Relaxed surfaces of Fe5SiB2 (I4/mcm)

Miller indices refer to the conventional cell with roughly a = 5.5 Å, c = 10.3 Å. A slab's termination, or an adsorbate's site, needn't be the most stable one. Unless it was free, the lattice is the bulk crystal's, which may come from another functional.

A (001) slab (16 B, 40 Fe and 8 Si atoms, net moment 78.1 μB), relaxed in RPBE:
64
Lattice="7.8592 0 0 0 7.8592 0 0 0 24.5357" pbc="T T F"
Si 0 0 7.102
Si 3.93 0 7.102
Fe 1.965 0.564 8.271
Fe 4.495 1.961 8.317
Fe 7.294 1.961 8.317
Fe 1.965 3.333 8.312
Fe 5.894 4.527 8.312
Fe 0.565 5.899 8.317
Fe 3.365 5.899 8.317
Fe 5.894 7.296 8.271
B 5.894 1.05 9.624
B 1.044 1.966 9.64
B 2.885 1.966 9.64
B 5.894 2.893 9.632
B 1.965 4.966 9.632
B 4.974 5.893 9.64
B 6.815 5.893 9.64
B 1.965 6.809 9.624
Fe 0 0 9.685
Fe 3.93 0 9.685
Fe 0 3.93 9.659
Fe 3.93 3.93 9.659
Fe 1.965 0.644 11.095
Fe 4.588 1.969 11.106
Fe 7.201 1.969 11.106
Fe 1.965 3.27 11.11
Fe 5.894 4.589 11.11
Fe 0.658 5.89 11.106
Fe 3.272 5.89 11.106
Fe 5.894 7.216 11.095
Si 0 0 12.273
Si 3.93 0 12.273
Si 0 3.93 12.263
Si 3.93 3.93 12.263
Fe 5.894 0.66 13.425
Fe 0.658 1.961 13.429
Fe 3.272 1.961 13.429
Fe 5.894 3.286 13.441
Fe 1.965 4.573 13.441
Fe 4.588 5.899 13.429
Fe 7.201 5.899 13.429
Fe 1.965 7.199 13.425
Fe 0 0 14.877
Fe 3.93 0 14.877
B 1.965 1.036 14.903
B 4.974 1.963 14.896
B 6.815 1.963 14.896
B 1.965 2.88 14.912
Fe 0 3.93 14.851
Fe 3.93 3.93 14.851
B 5.894 4.979 14.912
B 1.044 5.896 14.896
B 2.885 5.896 14.896
B 5.894 6.823 14.903
Fe 5.894 0.597 16.224
Fe 0.565 1.969 16.219
Fe 3.365 1.969 16.219
Fe 4.495 5.89 16.219
Fe 7.294 5.89 16.219
Fe 1.965 7.262 16.224
Fe 5.894 3.366 16.265
Fe 1.965 4.493 16.265
Si 0 3.93 17.434
Si 3.93 3.93 17.434

A (001) slab with O added as an adsorbate (16 B, 40 Fe, 1 O and 8 Si atoms, net moment 79 μB), relaxed in RPBE with the first 34 atoms held:
65
Lattice="7.8592 0 0 0 7.8592 0 0 0 24.5357" pbc="T T F"
Si 0 0 5.852
Si 3.93 0 5.852
Fe 1.965 0.564 7.021
Fe 5.894 7.296 7.021
Fe 4.495 1.961 7.067
Fe 7.294 1.961 7.067
Fe 1.965 3.333 7.062
Fe 5.894 4.527 7.062
Fe 0.565 5.899 7.067
Fe 3.365 5.899 7.067
Fe 0 0 8.435
Fe 3.93 0 8.435
B 5.894 1.05 8.374
B 1.044 1.966 8.39
B 2.885 1.966 8.39
B 5.894 2.893 8.382
Fe 0 3.93 8.409
Fe 3.93 3.93 8.409
B 1.965 4.966 8.382
B 4.974 5.893 8.39
B 6.815 5.893 8.39
B 1.965 6.809 8.374
Fe 1.965 0.644 9.845
Fe 5.894 7.216 9.845
Fe 4.588 1.969 9.856
Fe 7.201 1.969 9.856
Fe 1.965 3.27 9.86
Fe 5.894 4.589 9.86
Fe 0.658 5.89 9.856
Fe 3.272 5.89 9.856
Si 0 0 11.023
Si 3.93 0 11.023
Si 0 3.93 11.013
Si 3.93 3.93 11.013
Fe 5.882 0.658 12.178
Fe 0.645 1.97 12.19
Fe 3.279 1.961 12.181
Fe 5.894 3.287 12.19
Fe 1.966 4.572 12.19
Fe 4.58 5.898 12.181
Fe 7.214 5.889 12.19
Fe 1.977 7.202 12.178
Fe 0 0 13.568
B 1.988 1.042 13.628
B 6.805 1.99 13.629
Fe 0 3.93 13.632
Fe 3.93 3.93 13.594
B 1.054 5.869 13.629
B 5.871 6.817 13.628
Fe 3.93 0 13.653
B 4.978 1.954 13.659
B 1.955 2.873 13.664
B 5.905 4.987 13.664
B 2.881 5.905 13.659
Fe 5.95 0.587 14.991
Fe 0.553 1.912 15.021
Fe 3.364 1.969 14.977
Fe 5.887 3.389 15.014
Fe 1.972 4.471 15.014
Fe 4.495 5.89 14.977
Fe 7.306 5.947 15.021
Fe 1.909 7.272 14.991
O 0 0 15.7
Si 0 3.93 16.195
Si 3.93 3.93 16.206

A (001) slab with O added as an adsorbate (16 B, 40 Fe, 1 O and 8 Si atoms, net moment 78.7 μB), relaxed in RPBE with the first 34 atoms held:
65
Lattice="7.8592 0 0 0 7.8592 0 0 0 24.5357" pbc="T T F"
Si 0 0 5.852
Si 3.93 0 5.852
Fe 1.965 0.564 7.021
Fe 5.894 7.296 7.021
Fe 4.495 1.961 7.067
Fe 7.294 1.961 7.067
Fe 1.965 3.333 7.062
Fe 5.894 4.527 7.062
Fe 0.565 5.899 7.067
Fe 3.365 5.899 7.067
Fe 0 0 8.435
Fe 3.93 0 8.435
B 5.894 1.05 8.374
B 1.044 1.966 8.39
B 2.885 1.966 8.39
B 5.894 2.893 8.382
Fe 0 3.93 8.409
Fe 3.93 3.93 8.409
B 1.965 4.966 8.382
B 4.974 5.893 8.39
B 6.815 5.893 8.39
B 1.965 6.809 8.374
Fe 1.965 0.644 9.845
Fe 5.894 7.216 9.845
Fe 4.588 1.969 9.856
Fe 7.201 1.969 9.856
Fe 1.965 3.27 9.86
Fe 5.894 4.589 9.86
Fe 0.658 5.89 9.856
Fe 3.272 5.89 9.856
Si 0 0 11.023
Si 3.93 0 11.023
Si 0 3.93 11.013
Si 3.93 3.93 11.013
Fe 5.894 0.655 12.185
Fe 0.644 1.971 12.187
Fe 3.285 1.971 12.187
Fe 5.894 3.283 12.194
Fe 1.965 4.57 12.204
Fe 4.554 5.889 12.196
Fe 7.235 5.889 12.196
Fe 1.965 7.189 12.17
B 5.894 6.818 13.516
Fe 0.003 0 13.617
Fe 3.926 0 13.617
B 1.965 1.041 13.633
B 1.965 2.889 13.649
Fe 3.939 3.943 13.628
Fe 7.85 3.943 13.628
B 5.894 4.961 13.649
B 4.979 1.941 13.661
B 6.81 1.941 13.661
B 1.04 5.895 13.668
B 2.89 5.895 13.668
Fe 0.591 1.975 14.966
Fe 3.338 1.975 14.966
Fe 5.894 3.302 15.015
Fe 1.965 4.498 15.031
Fe 1.965 7.285 14.967
Fe 5.894 0.505 15.05
Fe 4.565 5.933 15.071
Fe 7.224 5.933 15.071
Si 3.934 3.916 16.196
Si 7.855 3.916 16.196
O 5.894 6.833 16.174
